Relaxed surfaces of LiCuTe2Cs2 (Ibam)

Miller indices refer to the conventional cell with roughly a = 6.7 Å, b = 17.1 Å, c = 6.9 Å. A slab's termination, or an adsorbate's site, needn't be the most stable one. Unless it was free, the lattice is the bulk crystal's, which may come from another functional.

A (010) slab (8 Cs, 4 Cu, 4 Li and 8 Te atoms), relaxed in r2SCAN+rVV10:
24
Lattice="6.8722 0 0 0 6.8879 0 0 0 30.2438" pbc="T T F"
Cs 5.163 0 8.207
Cs 1.709 3.444 8.207
Te 1.825 0 9.643
Te 5.048 3.444 9.643
Li 0 1.722 11.019
Cu 3.436 1.722 11.003
Li 0 5.166 11.019
Cu 3.436 5.166 11.003
Te 5.044 0 12.379
Te 1.828 3.444 12.379
Cs 1.696 0 13.827
Cs 5.176 3.444 13.827
Cs 5.132 0 16.417
Cs 1.74 3.444 16.417
Te 1.608 0 17.864
Te 5.264 3.444 17.864
Cu 0 1.722 19.241
Li 3.436 1.722 19.225
Cu 0 5.166 19.241
Li 3.436 5.166 19.225
Te 5.261 0 20.601
Te 1.611 3.444 20.601
Cs 1.727 0 22.037
Cs 5.145 3.444 22.037

A (031) slab (12 Cs, 6 Cu, 6 Li and 12 Te atoms), relaxed in r2SCAN+rVV10:
36
Lattice="6.8722 0 0 3.4361 13.2089 0 0 0 29.3699" pbc="T T F"
Cs 5.108 1.662 8.126
Te 1.73 1.094 9.223
Te 5.348 9.912 9.506
Li 3.794 12.038 9.581
Cu 6.464 12.209 9.996
Cs 8.716 8.832 10.108
Cs 1.683 4.555 10.303
Cu 3.369 1.266 11.357
Te 4.997 3.52 11.445
Te 8.592 12.356 11.443
Li 6.892 1.449 11.461
Cs 5.186 7.157 12.391
Cs 5.128 11.425 12.865
Te 1.844 1.885 13.567
Cu 3.449 4.102 13.619
Li 6.851 4.06 13.595
Te 1.822 6.271 13.585
Cs 8.569 9.792 14.648
Cs 5.176 0.983 14.722
Te 5.05 4.504 15.785
Cu 3.423 6.673 15.751
Li 6.894 6.716 15.775
Te 5.029 8.89 15.803
Cs 5.18 12.559 16.504
Cs 1.686 3.619 16.979
Te 8.748 7.255 17.925
Li 6.852 9.326 17.909
Te 8.588 11.629 17.927
Cu 3.503 9.509 18.013
Cs 5.189 6.22 19.067
Cs 5.028 1.943 19.262
Cu 3.844 11.775 19.373
Li 6.514 11.946 19.789
Te 1.524 0.864 19.864
Te 5.143 9.681 20.147
Cs 8.637 9.113 21.243

A (130) slab (12 Cs, 6 Cu, 6 Li and 12 Te atoms), relaxed in r2SCAN+rVV10 with the first 14 atoms held:
36
Lattice="6.8879 0 0 -3.444 13.1905 0 0 0 29.3584" pbc="T T F"
Cs 0 4.736 12.478
Cs 0 0.431 12.593
Li -1.722 7.82 13.62
Li 1.722 7.82 13.62
Te 3.444 10.102 13.55
Te 3.444 5.537 13.69
Cs 3.444 2.018 14.648
Cs 0 10.904 14.763
Te 0 3.023 15.698
Cu 1.722 5.135 15.764
Cu 5.166 5.135 15.764
Te 0 7.246 15.831
Cs 3.444 12.556 16.765
Cs 3.444 8.251 16.881
Cs 0 10.067 8.176
Te 0 2.171 9.362
Te 3.444 10.778 9.367
Li -2.014 13.077 9.55
Li 2.014 13.077 9.55
Cs 3.444 3.148 10.207
Cs 3.444 7.33 10.315
Te 0 8.393 11.406
Te 0 12.606 11.398
Cu -1.748 10.446 11.451
Cu 1.748 10.446 11.451
Li 1.705 2.6 17.943
Li 5.183 2.6 17.943
Te 3.444 4.769 17.872
Te 3.444 0.212 18.173
Cs 0 5.736 19.111
Cu 1.276 0.042 19.62
Cu 5.612 0.042 19.62
Cs 0 10.031 19.671
Te 0 2.23 20.184
Te 3.444 11.059 20.169
Cs 3.444 2.551 21.36

A (130) slab (12 Cs, 6 Cu, 6 Li and 12 Te atoms), relaxed in r2SCAN+rVV10 with the first 16 atoms held:
36
Lattice="6.8879 0 0 -3.444 13.1905 0 0 0 29.2429" pbc="T T F"
Te 0 3.023 12.411
Cu 1.722 5.135 12.478
Cu 5.166 5.135 12.478
Te 0 7.246 12.544
Cs 3.444 12.556 13.479
Cs 3.444 8.251 13.594
Li 1.722 2.449 14.621
Li 5.166 2.449 14.621
Te 3.444 4.732 14.551
Te 3.444 0.167 14.692
Cs 0 9.838 15.649
Cs 0 5.533 15.764
Te 3.444 10.843 16.699
Te 0 1.875 16.832
Cu -1.722 12.954 16.765
Cu 1.722 12.954 16.765
Cs -1.79 12.163 7.152
Te 4.997 0.457 8.071
Cs -0.165 3.957 8.971
Cu 2.492 11.769 9.219
Te 3.544 9.844 10.266
Te 3.417 5.378 10.368
Li -1.878 7.471 10.557
Li 1.909 7.536 10.554
Cs 3.463 1.926 11.274
Cs 0.029 11.021 11.409
Cs 3.415 7.068 17.834
Cs 3.425 2.973 17.969
Li -1.566 10.618 18.686
Li 1.535 10.553 18.689
Te 0.027 12.711 18.874
Te -0.1 8.245 18.977
Cu 0.952 6.32 20.023
Cs 0.165 0.942 20.272
Te 1.891 4.441 21.172
Cs 5.234 5.926 22.091

A (010) slab (12 Cs, 6 Cu, 6 Li and 12 Te atoms), relaxed in r2SCAN+rVV10 with the first 12 atoms held:
36
Lattice="6.8722 0 0 0 6.8879 0 0 0 38.4735" pbc="T T F"
Cs 5.133 0 16.42
Cs 1.739 3.444 16.42
Te 1.608 0 17.867
Te 5.264 3.444 17.867
Cu 0 1.722 19.237
Li 3.436 1.722 19.237
Cu 0 5.166 19.237
Li 3.436 5.166 19.237
Te 5.264 0 20.606
Te 1.608 3.444 20.606
Cs 1.739 0 22.054
Cs 5.133 3.444 22.054
Cs 5.163 0 8.207
Cs 1.709 3.444 8.207
Te 1.825 0 9.643
Te 5.048 3.444 9.643
Li 0 1.722 11.019
Cu 3.436 1.722 11.003
Li 0 5.166 11.019
Cu 3.436 5.166 11.003
Te 5.044 0 12.379
Te 1.828 3.444 12.379
Cs 1.696 0 13.827
Cs 5.176 3.444 13.827
Cs 5.176 0 24.647
Cs 1.696 3.444 24.647
Te 1.828 0 26.094
Te 5.044 3.444 26.094
Li 0 1.722 27.455
Cu 3.436 1.722 27.471
Li 0 5.166 27.455
Cu 3.436 5.166 27.471
Te 5.048 0 28.83
Te 1.825 3.444 28.83
Cs 1.709 0 30.267
Cs 5.163 3.444 30.267
